Relaxed structures from a DFT study of Al(C2H5)2Cp adsorbed on Al/Ir-terminated IrAl(110)

They can include metastable forms and reference structures, such as a clean host or a free molecule. Learned potentials proposed many of the starting structures, and made any amorphous part.

A slab (Al57C9H15Ir56), relaxed in rev-vdW-DF2 with the first 56 atoms held:
137
Lattice="14.7277 0 0 -4.9092 12.1497 0 0 0 25" pbc="T T F"
Al 3.682 0 6
Al 11.046 0 6
Ir 1.227 0.868 6
Ir 8.591 0.868 6
Al 6.137 1.736 6
Al 13.5 1.736 6
Ir 3.682 2.603 6
Ir 11.046 2.603 6
Al 1.227 3.471 6
Al 8.591 3.471 6
Ir -1.227 4.339 6
Ir 6.137 4.339 6
Al 3.682 5.207 6
Al 11.046 5.207 6
Ir 1.227 6.075 6
Ir 8.591 6.075 6
Al -1.227 6.943 6
Al 6.137 6.943 6
Ir 3.682 7.811 6
Ir 11.046 7.811 6
Al 1.227 8.678 6
Al 8.591 8.678 6
Ir -1.227 9.546 6
Ir 6.137 9.546 6
Al -3.682 10.414 6
Al 3.682 10.414 6
Ir 1.227 11.282 6
Ir 8.591 11.282 6
Al 0 0 8.126
Al 7.364 0 8.126
Ir 4.909 0.868 8.126
Ir 12.273 0.868 8.126
Al 2.455 1.736 8.126
Al 9.819 1.736 8.126
Ir 0 2.603 8.126
Ir 7.364 2.603 8.126
Al 4.909 3.471 8.126
Al 12.273 3.471 8.126
Ir 2.455 4.339 8.126
Ir 9.819 4.339 8.126
Al 0 5.207 8.126
Al 7.364 5.207 8.126
Ir -2.455 6.075 8.126
Ir 4.909 6.075 8.126
Al 2.455 6.943 8.126
Al 9.819 6.943 8.126
Ir 0 7.811 8.126
Ir 7.364 7.811 8.126
Al -2.455 8.678 8.126
Al 4.909 8.678 8.126
Ir 2.455 9.546 8.126
Ir 9.819 9.546 8.126
Al 0 10.414 8.126
Al 7.364 10.414 8.126
Ir -2.455 11.282 8.126
Ir 4.909 11.282 8.126
Ir 1.251 0.828 10.221
Ir 8.593 0.865 10.197
Al 6.152 1.746 10.231
Ir 3.69 2.593 10.193
Ir 11.044 2.601 10.192
Ir -1.235 4.343 10.194
Ir 6.141 4.338 10.193
Ir 1.196 6.105 10.214
Ir 8.594 6.077 10.193
Ir 3.668 7.844 10.213
Ir 11.047 7.811 10.192
Ir 6.137 9.552 10.195
Ir 1.246 11.259 10.23
Ir 8.593 11.275 10.193
Al 3.68 0.002 10.304
Al 11.048 0 10.257
Al 13.498 1.734 10.265
Al 1.228 3.468 10.253
Al 8.593 3.473 10.271
Al 3.684 5.199 10.259
Al 11.041 5.203 10.26
Al -1.238 6.935 10.291
Al 6.139 6.942 10.258
Al 1.226 8.679 10.285
Al 8.583 8.672 10.258
Ir -1.23 9.553 10.25
Al -3.682 10.412 10.29
Al 3.693 10.42 10.288
Ir 4.932 0.901 12.295
Ir 12.25 0.862 12.271
Ir -0.006 2.606 12.261
Ir 7.342 2.604 12.267
Ir 2.439 4.339 12.262
Ir 9.824 4.342 12.271
Ir 12.238 6.045 12.287
Ir 4.931 6.074 12.263
Ir 7.367 7.801 12.274
Ir 9.787 9.522 12.266
Ir 4.932 11.306 12.281
Al 14.666 0.018 12.444
Al 2.452 1.776 12.447
Al 2.507 6.877 12.378
Ir 0.032 7.836 12.408
Al -2.487 8.642 12.388
Al 4.952 8.685 12.448
Ir 2.442 9.51 12.406
Al -0.004 10.432 12.428
Al 7.374 0.019 12.457
Al 9.81 1.759 12.512
Al 12.262 3.445 12.521
Al 4.894 3.492 12.528
Al -0.026 5.18 12.456
Al 7.373 5.201 12.514
Al 9.793 6.924 12.531
Al 7.362 10.409 12.523
Ir -2.527 11.299 12.511
C 0.957 7.751 14.421
C 2.205 8.588 14.419
Al -0.759 11.956 14.38
C -0.178 8.651 14.46
C 1.805 9.98 14.469
H -3.533 10.064 14.67
C 0.306 10.078 14.691
C -2.946 10.997 14.687
H 0.953 6.777 14.917
H 3.113 8.22 14.903
H -1.108 8.334 14.938
H 2.454 10.718 14.947
H -4.786 12.126 15.023
H -2.096 10.687 15.343
H 1.574 0.923 15.359
C -3.762 12.061 15.428
H 6.288 1.665 15.644
H 0.142 10.307 15.767
H 3.758 1.773 15.969
C 4.307 0.821 16.077
C 5.77 1.113 16.446
H -3.856 11.806 16.498
H 6.343 0.187 16.625
H 3.808 0.272 16.897
H 5.85 1.717 17.364

A slab (Al57C9H15Ir56), relaxed in rev-vdW-DF2 with the first 56 atoms held:
137
Lattice="14.7277 0 0 -4.9092 12.1497 0 0 0 25" pbc="T T F"
Al 3.682 0 6
Al 11.046 0 6
Ir 1.227 0.868 6
Ir 8.591 0.868 6
Al 6.137 1.736 6
Al 13.5 1.736 6
Ir 3.682 2.603 6
Ir 11.046 2.603 6
Al 1.227 3.471 6
Al 8.591 3.471 6
Ir -1.227 4.339 6
Ir 6.137 4.339 6
Al 3.682 5.207 6
Al 11.046 5.207 6
Ir 1.227 6.075 6
Ir 8.591 6.075 6
Al -1.227 6.943 6
Al 6.137 6.943 6
Ir 3.682 7.811 6
Ir 11.046 7.811 6
Al 1.227 8.678 6
Al 8.591 8.678 6
Ir -1.227 9.546 6
Ir 6.137 9.546 6
Al -3.682 10.414 6
Al 3.682 10.414 6
Ir 1.227 11.282 6
Ir 8.591 11.282 6
Al 0 0 8.126
Al 7.364 0 8.126
Ir 4.909 0.868 8.126
Ir 12.273 0.868 8.126
Al 2.455 1.736 8.126
Al 9.819 1.736 8.126
Ir 0 2.603 8.126
Ir 7.364 2.603 8.126
Al 4.909 3.471 8.126
Al 12.273 3.471 8.126
Ir 2.455 4.339 8.126
Ir 9.819 4.339 8.126
Al 0 5.207 8.126
Al 7.364 5.207 8.126
Ir -2.455 6.075 8.126
Ir 4.909 6.075 8.126
Al 2.455 6.943 8.126
Al 9.819 6.943 8.126
Ir 0 7.811 8.126
Ir 7.364 7.811 8.126
Al -2.455 8.678 8.126
Al 4.909 8.678 8.126
Ir 2.455 9.546 8.126
Ir 9.819 9.546 8.126
Al 0 10.414 8.126
Al 7.364 10.414 8.126
Ir -2.455 11.282 8.126
Ir 4.909 11.282 8.126
Ir 1.234 0.868 10.192
Ir 8.585 0.872 10.193
Ir 3.682 2.606 10.19
Ir 11.016 2.645 10.221
Ir 6.138 4.337 10.198
Ir -1.232 4.351 10.194
Ir 1.228 6.078 10.194
Ir 8.594 6.071 10.248
Al -1.213 6.956 10.228
Ir 3.685 7.802 10.197
Ir 11.03 7.835 10.228
Ir -1.229 9.55 10.196
Ir 6.154 9.507 10.218
Ir 1.229 11.274 10.19
Ir 8.618 11.256 10.213
Al 3.686 0.003 10.258
Al 11.043 0.005 10.261
Al 6.125 1.725 10.261
Al 13.501 1.742 10.254
Al 1.225 3.475 10.263
Al 8.592 3.473 10.29
Al 3.678 5.204 10.259
Al 11.039 5.202 10.304
Al 6.128 6.935 10.295
Al 1.228 8.676 10.268
Al 8.592 8.679 10.286
Al -3.67 10.425 10.29
Al 3.68 10.41 10.255
Ir 4.897 0.853 12.273
Ir 12.289 0.884 12.258
Ir 0.015 2.606 12.27
Ir 7.339 2.567 12.264
Ir 2.453 4.344 12.269
Ir 4.878 6.046 12.289
Ir -2.42 6.084 12.288
Ir -0.013 7.792 12.264
Ir 2.45 9.542 12.269
Ir -2.417 11.306 12.282
Ir 4.883 11.26 12.266
Al 9.831 1.675 12.442
Al 12.312 3.464 12.448
Al 7.326 5.195 12.399
Al 9.826 6.929 12.422
Ir 7.407 7.842 12.417
Al -2.436 8.687 12.45
Ir 9.789 9.546 12.406
Al 7.312 10.488 12.379
Al 0.029 0.037 12.45
Al 2.468 1.753 12.529
Al 4.875 3.439 12.505
Ir 9.782 4.282 12.53
Al 0.014 5.194 12.525
Al 2.43 6.938 12.511
Al 4.874 8.656 12.457
Al 0.015 10.408 12.516
Al 2.43 12.123 12.508
Al 11.079 5.802 14.394
C 7.645 8.754 14.425
C 8.848 9.654 14.418
C 8.12 7.386 14.471
C 10.03 8.817 14.478
H 7.714 2.668 14.659
C 9.502 3.954 14.72
C 9.626 7.373 14.717
H 6.727 9.072 14.923
H 8.799 10.639 14.89
H 10.224 3.181 15.029
H 7.511 6.619 14.953
H 10.94 9.194 14.951
H 7.367 4.348 15.109
C 8.109 3.542 15.215
H 9.728 4.802 15.415
H -0.926 6.863 15.529
H 9.769 7.156 15.799
H 12.677 4.615 15.989
C 12.117 5.565 16.07
H 8.145 3.26 16.284
C -1.642 6.722 16.355
H -2.174 7.68 16.482
H 11.422 5.434 16.921
H -1.058 6.555 17.275
